Relaxed structures from a DFT study of O at the coincidence interface of Rh(111) with Si-terminated 3C-SiC(111)

They can include metastable forms and reference structures, such as a clean host or a free molecule. Learned potentials proposed many of the starting structures, and made any amorphous part.

A slab (C36ORh84Si36, net moment 8.7 μB), relaxed in r2SCAN with the first 30 atoms held:
157
Lattice="8.0618 4.6545 0 -8.0618 4.6545 0 0 0 36.14" pbc="T T F"
Si -5.377 3.107 14.035
Si -0.003 3.106 14.035
Si 5.372 3.107 14.035
Si -2.696 4.651 14.035
Si 2.679 4.651 14.035
Si 8.054 4.651 14.035
Si -5.374 6.2 14.035
Si 0 6.201 14.035
Si 5.375 6.201 14.035
C -4.483 4.653 14.525
C 0.892 4.653 14.525
C 6.267 4.653 14.525
C 0.892 1.55 14.658
C -1.795 3.102 14.677
C 3.579 3.101 14.677
C -1.795 6.204 14.658
C 3.579 6.204 14.658
C 0.892 7.756 14.677
Rh -3.145 2.312 16.517
Rh -0.436 2.327 16.517
Rh 2.23 2.311 16.517
Rh -7.179 4.664 16.517
Rh -1.804 4.665 16.517
Rh 3.57 4.665 16.517
Rh -3.123 6.982 16.517
Rh -0.457 6.966 16.517
Rh 2.251 6.982 16.517
Rh -4.483 4.653 16.585
Rh 0.892 4.653 16.585
Rh 6.267 4.653 16.585
Si 2.683 1.55 6.496
Si -0.004 3.1 6.496
Si 5.37 3.1 6.496
Si -2.69 4.652 6.496
Si 2.685 4.653 6.496
Si 8.059 4.653 6.496
Si -0.004 6.205 6.496
Si 5.371 6.205 6.496
Si 2.683 7.755 6.496
C 0.892 1.55 7.093
C -1.795 3.101 7.094
C 3.579 3.101 7.094
C -4.482 4.653 7.089
C 0.892 4.653 7.089
C 6.267 4.653 7.089
C -1.795 6.204 7.093
C 3.579 6.204 7.093
C 0.892 7.756 7.094
Si 0.892 1.55 9.001
Si -1.795 3.101 9.002
Si 3.579 3.101 9.002
Si -4.482 4.653 8.996
Si 0.892 4.653 8.996
Si 6.267 4.653 8.996
Si -1.795 6.204 9.001
Si 3.579 6.204 9.001
Si 0.892 7.756 9.002
C -0.901 1.547 9.61
C -3.588 3.103 9.61
C 1.786 3.103 9.61
C -6.271 4.653 9.61
C -0.896 4.653 9.61
C 4.478 4.653 9.61
C -3.588 6.201 9.61
C 1.787 6.201 9.61
C -0.901 7.758 9.61
Si -0.9 1.547 11.513
Si -3.588 3.103 11.512
Si 1.786 3.103 11.513
Si -6.271 4.653 11.513
Si -0.897 4.653 11.513
Si 4.478 4.653 11.513
Si -3.588 6.202 11.513
Si 1.787 6.202 11.513
Si -0.901 7.758 11.513
C -2.696 1.56 12.121
C 2.679 1.56 12.121
C -0.01 3.092 12.121
C -8.054 4.652 12.121
C -2.68 4.651 12.121
C 2.695 4.652 12.121
C -0.008 6.214 12.121
C -2.697 7.746 12.121
C 2.677 7.746 12.121
Rh 0.89 1.549 18.669
Rh -1.801 1.564 18.737
Rh -5.836 3.867 18.737
Rh -3.127 3.873 18.735
Rh -0.464 3.867 18.736
Rh 2.247 3.872 18.737
Rh 4.912 3.867 18.734
Rh -4.487 6.216 18.737
Rh -1.798 6.203 18.671
Rh 0.886 6.217 18.735
Rh 3.578 6.204 18.671
Rh -0.44 8.527 18.737
Rh -0.454 0.773 20.901
Rh -4.487 3.097 20.908
Rh -1.798 3.1 20.938
Rh 0.889 3.098 20.901
Rh 3.577 3.1 20.931
Rh -5.831 5.427 20.903
Rh -3.141 5.429 20.907
Rh -0.457 5.427 20.903
Rh 2.233 5.428 20.901
Rh 4.917 5.427 20.903
Rh -1.798 7.752 20.901
Rh 0.889 7.754 20.931
Rh -3.146 2.325 23.11
Rh -0.456 2.322 23.107
Rh 2.232 2.323 23.106
Rh 0.885 4.649 23.109
Rh -7.17 4.65 23.107
Rh -4.486 4.651 23.113
Rh -1.799 4.652 23.11
Rh 3.575 4.656 23.106
Rh 6.262 4.654 23.109
Rh -3.143 6.976 23.107
Rh -0.462 6.978 23.106
Rh 2.232 6.977 23.107
Rh -1.804 1.542 25.324
Rh 0.876 1.554 25.291
Rh -5.834 3.88 25.322
Rh -3.145 3.874 25.317
Rh -0.455 3.881 25.322
Rh 2.228 3.875 25.312
Rh 4.918 3.863 25.295
Rh -4.494 6.201 25.323
Rh -1.795 6.201 25.316
Rh 0.897 6.207 25.295
Rh 3.578 6.197 25.317
Rh -0.459 8.529 25.312
Rh -0.45 0.772 27.485
Rh -4.488 3.099 27.484
Rh -1.801 3.099 27.486
Rh 0.889 3.094 27.485
Rh 3.577 3.104 27.486
Rh -5.82 5.42 27.508
Rh -3.144 5.426 27.484
Rh -0.47 5.42 27.509
Rh 2.225 5.428 27.484
Rh 4.916 5.44 27.508
Rh 0.884 7.748 27.486
Rh -1.805 7.757 27.485
Rh -0.407 2.292 29.637
Rh 2.241 2.32 29.64
Rh -7.168 4.638 29.641
Rh 0.874 4.637 29.641
Rh 3.565 4.666 29.641
Rh 6.264 4.664 29.64
Rh 2.177 6.946 29.638
Rh -3.145 7.035 29.637
Rh -0.476 6.974 29.641
Rh -3.145 2.291 29.733
Rh -4.517 4.667 29.729
Rh -1.781 4.663 29.733
O -3.153 3.873 30.925

A slab (C36Rh84Si36, net moment 3.3 μB), relaxed in r2SCAN with the first 30 atoms held:
156
Lattice="8.0618 4.6545 0 -8.0618 4.6545 0 0 0 36.14" pbc="T T F"
Si -5.377 3.107 14.035
Si -0.003 3.106 14.035
Si 5.372 3.107 14.035
Si -2.696 4.651 14.035
Si 2.679 4.651 14.035
Si 8.054 4.651 14.035
Si -5.374 6.2 14.035
Si 0 6.201 14.035
Si 5.375 6.201 14.035
C -4.483 4.653 14.525
C 0.892 4.653 14.525
C 6.267 4.653 14.525
C 0.892 1.55 14.658
C -1.795 3.102 14.677
C 3.579 3.101 14.677
C -1.795 6.204 14.658
C 3.579 6.204 14.658
C 0.892 7.756 14.677
Rh -3.145 2.312 16.517
Rh -0.436 2.327 16.517
Rh 2.23 2.311 16.517
Rh -7.179 4.664 16.517
Rh -1.804 4.665 16.517
Rh 3.57 4.665 16.517
Rh -3.123 6.982 16.517
Rh -0.457 6.966 16.517
Rh 2.251 6.982 16.517
Rh -4.483 4.653 16.585
Rh 0.892 4.653 16.585
Rh 6.267 4.653 16.585
Si 2.682 1.55 6.495
Si -0.006 3.099 6.498
Si 5.37 3.102 6.497
Si -2.69 4.651 6.498
Si 2.685 4.653 6.497
Si 8.057 4.653 6.497
Si -0.004 6.205 6.497
Si 5.37 6.205 6.498
Si 2.684 7.754 6.497
C 0.891 1.549 7.093
C -1.796 3.101 7.095
C 3.579 3.101 7.093
C -4.483 4.652 7.088
C 0.892 4.652 7.088
C 6.266 4.653 7.09
C -1.796 6.204 7.092
C 3.579 6.204 7.094
C 0.892 7.755 7.093
Si 0.892 1.549 8.999
Si -1.796 3.101 9.003
Si 3.579 3.101 9
Si -4.483 4.653 8.994
Si 0.892 4.652 8.996
Si 6.266 4.653 8.998
Si -1.796 6.204 9.001
Si 3.579 6.204 9.002
Si 0.892 7.756 9.002
C -0.901 1.547 9.611
C -3.589 3.103 9.611
C 1.786 3.103 9.61
C -6.272 4.653 9.61
C -0.897 4.653 9.61
C 4.477 4.653 9.611
C -3.588 6.201 9.61
C 1.786 6.201 9.61
C -0.902 7.758 9.61
Si -0.901 1.547 11.513
Si -3.588 3.103 11.513
Si 1.786 3.103 11.512
Si -6.271 4.653 11.512
Si -0.897 4.653 11.513
Si 4.478 4.653 11.513
Si -3.588 6.202 11.512
Si 1.787 6.201 11.513
Si -0.901 7.758 11.513
C -2.696 1.56 12.122
C 2.679 1.56 12.121
C -0.01 3.092 12.121
C -8.054 4.651 12.121
C -2.68 4.652 12.121
C 2.694 4.652 12.121
C -0.009 6.214 12.121
C -2.697 7.746 12.121
C 2.677 7.746 12.121
Rh 0.89 1.548 18.67
Rh -1.801 1.562 18.736
Rh -5.837 3.867 18.736
Rh -3.127 3.872 18.736
Rh -0.462 3.867 18.736
Rh 2.247 3.872 18.736
Rh 4.912 3.867 18.736
Rh -4.488 6.217 18.736
Rh -1.797 6.203 18.67
Rh 0.887 6.217 18.737
Rh 3.577 6.203 18.67
Rh -0.44 8.526 18.736
Rh -0.454 0.773 20.903
Rh -4.486 3.097 20.904
Rh -1.798 3.099 20.933
Rh 0.889 3.097 20.904
Rh 3.576 3.099 20.933
Rh -5.831 5.427 20.904
Rh -3.141 5.427 20.903
Rh -0.457 5.427 20.904
Rh 2.233 5.427 20.903
Rh 4.918 5.427 20.904
Rh -1.798 7.752 20.904
Rh 0.889 7.754 20.933
Rh -3.145 2.324 23.107
Rh -0.455 2.321 23.108
Rh 2.23 2.324 23.107
Rh -7.172 4.652 23.108
Rh -4.486 4.65 23.11
Rh -1.798 4.652 23.108
Rh 0.888 4.65 23.11
Rh 3.577 4.652 23.108
Rh 6.263 4.65 23.11
Rh -3.142 6.975 23.108
Rh -0.458 6.978 23.107
Rh 2.232 6.975 23.108
Rh -1.8 1.546 25.315
Rh 0.887 1.547 25.309
Rh -5.831 3.874 25.315
Rh -3.145 3.874 25.315
Rh -0.457 3.874 25.315
Rh 2.229 3.874 25.315
Rh 4.918 3.874 25.315
Rh -4.487 6.2 25.315
Rh -1.8 6.201 25.309
Rh 0.887 6.2 25.315
Rh 3.574 6.201 25.309
Rh -0.458 8.528 25.315
Rh -0.455 0.771 27.492
Rh -4.487 3.098 27.493
Rh -1.8 3.098 27.494
Rh 0.887 3.098 27.493
Rh 3.575 3.098 27.494
Rh -5.831 5.426 27.492
Rh -3.142 5.426 27.492
Rh -0.457 5.426 27.492
Rh 2.232 5.426 27.492
Rh 4.918 5.426 27.492
Rh -1.8 7.752 27.493
Rh 0.887 7.753 27.494
Rh -3.147 2.32 29.646
Rh -0.458 2.32 29.646
Rh 2.227 2.32 29.646
Rh -7.178 4.65 29.646
Rh -4.49 4.648 29.646
Rh -1.803 4.65 29.646
Rh 0.885 4.649 29.646
Rh 3.571 4.65 29.646
Rh 6.259 4.648 29.646
Rh -3.145 6.975 29.646
Rh -0.46 6.974 29.646
Rh 2.23 6.975 29.646

A slab (C36ORh84Si36, net moment 3.3 μB), relaxed in r2SCAN with the first 30 atoms held:
157
Lattice="8.0618 4.6545 0 -8.0618 4.6545 0 0 0 36.14" pbc="T T F"
Si -5.377 3.107 14.035
Si -0.003 3.106 14.035
Si 5.372 3.107 14.035
Si -2.696 4.651 14.035
Si 2.679 4.651 14.035
Si 8.054 4.651 14.035
Si -5.374 6.2 14.035
Si 0 6.201 14.035
Si 5.375 6.201 14.035
C -4.483 4.653 14.525
C 0.892 4.653 14.525
C 6.267 4.653 14.525
C 0.892 1.55 14.658
C -1.795 3.102 14.677
C 3.579 3.101 14.677
C -1.795 6.204 14.658
C 3.579 6.204 14.658
C 0.892 7.756 14.677
Rh -3.145 2.312 16.517
Rh -0.436 2.327 16.517
Rh 2.23 2.311 16.517
Rh -7.179 4.664 16.517
Rh -1.804 4.665 16.517
Rh 3.57 4.665 16.517
Rh -3.123 6.982 16.517
Rh -0.457 6.966 16.517
Rh 2.251 6.982 16.517
Rh -4.483 4.653 16.585
Rh 0.892 4.653 16.585
Rh 6.267 4.653 16.585
O 1.475 2.556 5.301
Si -2.679 4.671 6.408
Si -2.669 1.544 6.457
Si 2.462 1.712 6.497
Si 0.249 2.99 6.496
Si -5.395 3.116 6.457
Si 2.708 4.693 6.489
Si -0.007 6.179 6.499
Si -2.712 7.739 6.499
Si -0.012 9.29 6.598
C -1.689 3.096 6.928
C -4.539 4.741 6.925
C 3.556 3.119 7.094
C 0.919 4.641 7.09
C 6.242 4.636 7.096
C -1.8 6.195 7.085
C 3.606 6.249 7.074
C 0.89 7.726 7.101
C 0.839 1.458 7.343
Si -1.757 3.102 8.931
Si -4.5 4.685 8.927
Si 3.57 3.108 9.002
Si 0.903 4.648 8.998
Si 6.255 4.65 9.007
Si -1.797 6.2 8.989
Si 3.587 6.217 8.977
Si 0.897 7.744 9.013
Si 0.873 1.516 9.141
C -3.571 3.131 9.531
C -0.932 1.546 9.646
C 1.784 3.101 9.643
C -6.255 4.625 9.646
C -0.89 4.651 9.591
C 4.467 4.66 9.607
C -3.592 6.206 9.591
C 1.799 6.196 9.607
C -0.903 7.754 9.608
Si -0.919 1.551 11.531
Si -3.581 3.116 11.48
Si 1.789 3.107 11.531
Si -6.258 4.638 11.531
Si -0.896 4.65 11.502
Si 4.473 4.656 11.512
Si -3.59 6.201 11.502
Si 1.792 6.199 11.512
Si -0.901 7.756 11.511
C -2.709 1.567 12.12
C 2.681 1.557 12.125
C -0.013 3.092 12.125
C -8.054 4.651 12.121
C -2.679 4.655 12.11
C 2.696 4.653 12.129
C -0.006 6.212 12.115
C -2.7 7.747 12.115
C 2.69 7.739 12.12
Rh 0.89 1.548 18.67
Rh -1.801 1.562 18.736
Rh -5.837 3.867 18.736
Rh -3.127 3.872 18.736
Rh -0.462 3.867 18.735
Rh 2.248 3.872 18.736
Rh 4.912 3.867 18.735
Rh -4.488 6.217 18.736
Rh -1.797 6.203 18.67
Rh 0.887 6.217 18.736
Rh 3.577 6.203 18.67
Rh -0.44 8.526 18.736
Rh -0.454 0.773 20.903
Rh -4.486 3.097 20.904
Rh -1.798 3.099 20.933
Rh 0.889 3.097 20.903
Rh 3.576 3.099 20.933
Rh -5.831 5.427 20.904
Rh -3.141 5.427 20.903
Rh -0.457 5.426 20.904
Rh 2.233 5.427 20.903
Rh 4.918 5.427 20.904
Rh -1.798 7.752 20.904
Rh 0.889 7.754 20.933
Rh -3.145 2.324 23.107
Rh -0.455 2.321 23.107
Rh 2.23 2.323 23.107
Rh -7.172 4.652 23.107
Rh -4.486 4.65 23.11
Rh -1.798 4.652 23.107
Rh 0.888 4.65 23.11
Rh 3.577 4.652 23.107
Rh 6.263 4.65 23.11
Rh -3.142 6.975 23.107
Rh -0.458 6.978 23.107
Rh 2.232 6.975 23.107
Rh -1.8 1.546 25.315
Rh 0.887 1.547 25.309
Rh -5.831 3.874 25.315
Rh -3.145 3.874 25.315
Rh -0.457 3.874 25.315
Rh 2.229 3.874 25.315
Rh 4.918 3.874 25.315
Rh -4.487 6.2 25.315
Rh -1.8 6.201 25.309
Rh 0.887 6.2 25.315
Rh 3.574 6.201 25.309
Rh -0.458 8.528 25.315
Rh -0.455 0.771 27.492
Rh -4.488 3.098 27.492
Rh -1.8 3.098 27.493
Rh 0.887 3.098 27.492
Rh 3.575 3.098 27.493
Rh -5.831 5.426 27.492
Rh -3.142 5.426 27.492
Rh -0.457 5.426 27.492
Rh 2.232 5.426 27.492
Rh 4.918 5.426 27.492
Rh -1.8 7.752 27.492
Rh 0.887 7.753 27.493
Rh -3.147 2.32 29.645
Rh -0.458 2.32 29.645
Rh 2.227 2.32 29.645
Rh -7.178 4.65 29.645
Rh -4.49 4.648 29.645
Rh -1.803 4.65 29.645
Rh 0.885 4.649 29.645
Rh 3.571 4.65 29.645
Rh 6.26 4.648 29.645
Rh -3.145 6.975 29.645
Rh -0.46 6.974 29.645
Rh 2.23 6.975 29.645
